Relaxed surfaces of AuTi5N4 (R-3m)

Miller indices refer to the conventional cell with roughly a = 3.0 Å, c = 42.5 Å. A slab's termination, or an adsorbate's site, needn't be the most stable one. Unless it was free, the lattice is the bulk crystal's, which may come from another functional.

A (1 0 -1 10) slab (5 Au, 20 N and 25 Ti atoms), relaxed in r2SCAN:
50
Lattice="3.0082 0 0 0 16.5358 0 0 0 24.4561" pbc="T T F"
Ti 0 9.421 7.492
N 1.504 10.747 7.455
N 1.504 13.743 7.739
Au 1.504 6.88 7.762
Ti 0 12.245 7.779
N 1.504 0.124 7.881
N 1.504 3.112 7.987
Ti 0 15.204 7.983
Ti 0 1.581 8.118
Ti 0 4.449 8.169
Ti 1.504 10.693 9.616
N 0 12.102 9.794
Ti 1.504 13.574 9.911
Au 0 8.319 9.984
N 0 15.09 9.968
Ti 1.504 0.056 10.057
N 0 1.522 10.127
Ti 1.504 3.034 10.181
N 0 4.531 10.213
Ti 1.504 5.935 10.343
Ti 0 12.077 11.848
N 1.504 13.457 12.046
Ti 0 14.972 12.105
Ti 0 1.427 12.228
Au 1.504 9.695 12.228
N 1.504 16.475 12.168
N 1.504 2.916 12.289
Ti 0 4.419 12.351
N 1.504 5.933 12.41
Ti 0 7.314 12.609
Ti 1.504 13.455 14.113
N 0 14.86 14.244
N 0 1.332 14.329
Ti 1.504 16.356 14.275
Ti 1.504 2.798 14.399
N 0 4.3 14.488
Ti 1.504 5.816 14.545
Au 0 11.071 14.473
N 0 7.289 14.662
Ti 1.504 8.697 14.841
Ti 0 1.274 16.338
Ti 0 14.941 16.288
Ti 0 4.186 16.473
N 1.504 16.278 16.469
N 1.504 2.73 16.575
N 1.504 5.647 16.717
Ti 0 7.145 16.677
Au 1.504 12.51 16.694
N 1.504 8.644 17.001
Ti 0 9.969 16.964

A (1 0 -1 13) slab (6 Au, 24 N and 30 Ti atoms), relaxed in r2SCAN with the first 20 atoms held:
60
Lattice="3.0082 0 0 -1.5041 18.0407 0 0 0 26.1602" pbc="T T F"
N 1.504 11.075 11.428
Ti 0 12.48 11.414
Ti 0 9.573 11.519
N 1.504 8.06 11.62
Ti 0 6.575 11.698
N 1.504 5.09 11.776
Ti 0 3.577 11.876
Ti 0 0.67 11.982
N 1.504 2.075 11.968
Au 0 16.41 12.714
Ti 1.504 14.11 13.446
N 0 12.705 13.46
Ti 1.504 11.203 13.551
Ti 1.504 8.205 13.73
N 0 9.691 13.652
N 0 6.72 13.808
Ti 1.504 5.207 13.909
Ti 1.504 2.301 14.014
N 0 3.705 14
Au 0 0 14.746
N 1.505 7.755 7.332
Ti 0.001 9.072 7.438
N 1.505 4.769 7.514
Ti 0.001 6.235 7.613
N 1.505 1.843 7.701
Ti 0.001 3.331 7.776
N 0.001 16.873 7.808
Ti 0.001 0.358 7.933
Ti 1.505 15.558 8.02
Au 0.001 13.147 8.64
Ti 1.505 10.872 9.347
N 0.001 9.431 9.393
Ti 1.505 7.925 9.537
N 0.001 6.422 9.609
N 0.001 3.446 9.748
Ti 1.505 4.961 9.692
N 0.001 0.455 9.946
Ti 1.505 1.929 9.874
Ti 0.001 17.07 9.957
Au 1.504 14.771 10.679
N 1.505 14.316 15.485
Ti 0.001 15.742 15.477
Ti 0 12.841 15.553
Ti 0 9.817 15.736
N 1.504 11.329 15.677
N 1.504 8.352 15.825
Ti 0 6.847 15.901
Ti 0 3.905 16.036
N 1.504 5.34 16.063
Au 1.505 1.556 16.855
Ti 1.505 17.234 17.424
Ti 1.505 14.403 17.499
N 0.001 15.92 17.631
Ti 1.505 11.435 17.652
N 0.001 12.922 17.726
Ti 1.504 8.541 17.816
N 0.001 10.005 17.914
Ti 1.504 5.715 18.048
N 0 7.038 18.113
Au 0.001 3.487 18.652

A (10-17) slab (5 Au, 20 N and 25 Ti atoms), relaxed in r2SCAN with the first 19 atoms held:
50
Lattice="3.0082 0 0 -1.5041 15.3288 0 0 0 26.8501" pbc="T T F"
N 0 5.502 11.352
Ti 1.504 6.987 11.656
N 0 8.459 11.966
Ti 1.504 14.642 12.133
Au 0 12.23 12.229
Ti 1.504 9.817 12.325
N 1.504 0.671 12.493
Ti 0 2.144 12.802
N 1.504 3.629 13.107
Ti 0 5.082 13.425
N 1.504 6.535 13.743
Ti 0 8.02 14.048
N 1.504 9.492 14.358
Ti 1.504 0.346 14.525
Au 1.504 13.263 14.621
Ti 0 10.85 14.717
N 0 1.704 14.884
Ti 1.504 3.177 15.194
N 0 4.662 15.498
Au 0 10.56 7.03
Ti 1.504 12.716 7.494
N 0 14.037 7.639
Ti 0 0.118 8.162
N 1.504 1.607 8.333
Ti 0 3.018 8.784
N 1.504 4.471 8.914
Ti 0 5.874 9.38
N 1.504 7.394 9.513
Au 1.504 11.085 9.759
Ti 0 13.59 9.758
Ti 0 8.684 9.904
N 1.504 14.982 10.121
Ti 1.504 1.1 10.443
N 0 2.595 10.721
Ti 1.504 4.07 11.05
Ti 1.504 6.094 15.801
N 0 7.565 16.127
Ti 1.504 9.052 16.402
N 0 10.498 16.726
Ti 0 1.465 16.925
Ti 1.504 11.905 17.102
Au 0 14.418 17.185
N 1.504 2.763 17.336
Ti 0 4.279 17.466
N 1.504 5.682 17.937
Ti 0 7.139 18.065
N 1.504 8.543 18.516
Ti 0 10.022 18.685
N 1.504 11.434 19.227
Ti 0 12.713 19.293

A (1 0 -1 13) slab (12 Au, 48 N and 60 Ti atoms), relaxed in r2SCAN:
120
Lattice="3.0082 0 0 0 36.0813 0 0 0 26.8925" pbc="T T F"
Au 0 35.77 7.415
N 0 32.228 8.04
N 1.504 14.211 8.057
Ti 0 15.527 8.126
Ti 1.504 33.552 8.072
N 1.504 11.255 8.308
N 0 29.279 8.308
Ti 0 12.709 8.38
Ti 1.504 30.737 8.376
N 1.504 5.379 8.549
N 1.504 8.362 8.504
N 0 26.385 8.522
Ti 0 9.83 8.588
N 0 23.397 8.594
Ti 1.504 27.859 8.593
Ti 0 4.067 8.712
Ti 0 6.892 8.712
Ti 1.504 24.916 8.744
Ti 1.504 22.086 8.768
Au 1.504 1.669 9.163
Au 0 19.656 9.284
Ti 1.504 17.364 9.978
N 1.504 33.958 10.044
Ti 0 35.398 10.035
N 0 15.917 10.067
Ti 0 32.458 10.246
Ti 1.504 14.417 10.262
N 0 12.915 10.366
N 1.504 30.952 10.355
Ti 1.504 11.456 10.493
Ti 0 29.485 10.491
N 0 9.953 10.563
N 1.504 27.987 10.572
Ti 1.504 5.549 10.709
N 0 6.969 10.732
Ti 1.504 8.441 10.688
Ti 0 26.479 10.702
Ti 0 23.591 10.752
N 1.504 25.008 10.764
Au 0 3.216 11.312
Au 1.504 21.287 11.378
Ti 1.504 0.946 12.011
Ti 0 18.997 12.031
N 1.504 17.592 12.051
N 0 35.621 12.078
Ti 0 16.102 12.163
Ti 1.504 34.125 12.169
Ti 0 13.075 12.431
N 1.504 14.58 12.357
Ti 1.504 31.118 12.423
N 0 32.616 12.356
N 1.504 11.6 12.605
N 0 29.643 12.602
Ti 0 10.096 12.692
Ti 1.504 28.138 12.701
Ti 0 7.188 12.772
N 1.504 8.585 12.816
Ti 1.504 25.23 12.802
N 0 26.627 12.831
Au 1.504 4.883 13.415
Au 0 22.939 13.477
N 1.504 1.195 14.062
Ti 0 2.592 14.09
N 0 19.237 14.077
Ti 1.504 20.634 14.12
Ti 1.504 17.726 14.2
Ti 0 35.765 14.192
N 0 16.222 14.288
N 1.504 34.26 14.29
N 0 13.242 14.536
Ti 1.504 14.747 14.462
N 1.504 31.287 14.536
Ti 0 32.785 14.47
Ti 1.504 11.72 14.73
Ti 0 29.778 14.724
N 0 10.23 14.841
N 1.504 28.282 14.815
Ti 1.504 8.825 14.862
Ti 0 26.876 14.882
Au 0 6.535 15.514
Au 1.504 24.606 15.58
N 0 2.814 16.128
Ti 1.504 4.231 16.141
Ti 1.504 1.343 16.19
Ti 0 19.381 16.205
N 1.504 20.853 16.16
Ti 0 22.272 16.183
N 1.504 17.868 16.33
N 0 35.916 16.321
Ti 0 16.366 16.399
Ti 1.504 34.418 16.402
N 1.504 14.907 16.527
N 0 32.951 16.538
Ti 0 13.405 16.631
Ti 1.504 31.445 16.646
N 1.504 11.905 16.826
N 0 29.945 16.849
Ti 0 10.458 16.914
Ti 1.504 28.505 16.857
Au 1.504 8.166 17.609
Au 0 26.153 17.73
Ti 0 2.905 18.149
Ti 0 5.736 18.124
Ti 1.504 20.93 18.18
Ti 1.504 23.755 18.181
N 1.504 4.425 18.299
Ti 1.504 17.992 18.305
N 0 22.443 18.344
Ti 0 36.045 18.299
N 1.504 1.437 18.371
N 0 19.46 18.389
Ti 1.504 15.113 18.513
Ti 0 33.166 18.517
N 0 16.567 18.585
N 1.504 34.625 18.584
Ti 1.504 12.294 18.766
N 0 13.611 18.836
Ti 0 30.351 18.821
N 1.504 31.675 18.853
Au 1.504 28.134 19.478
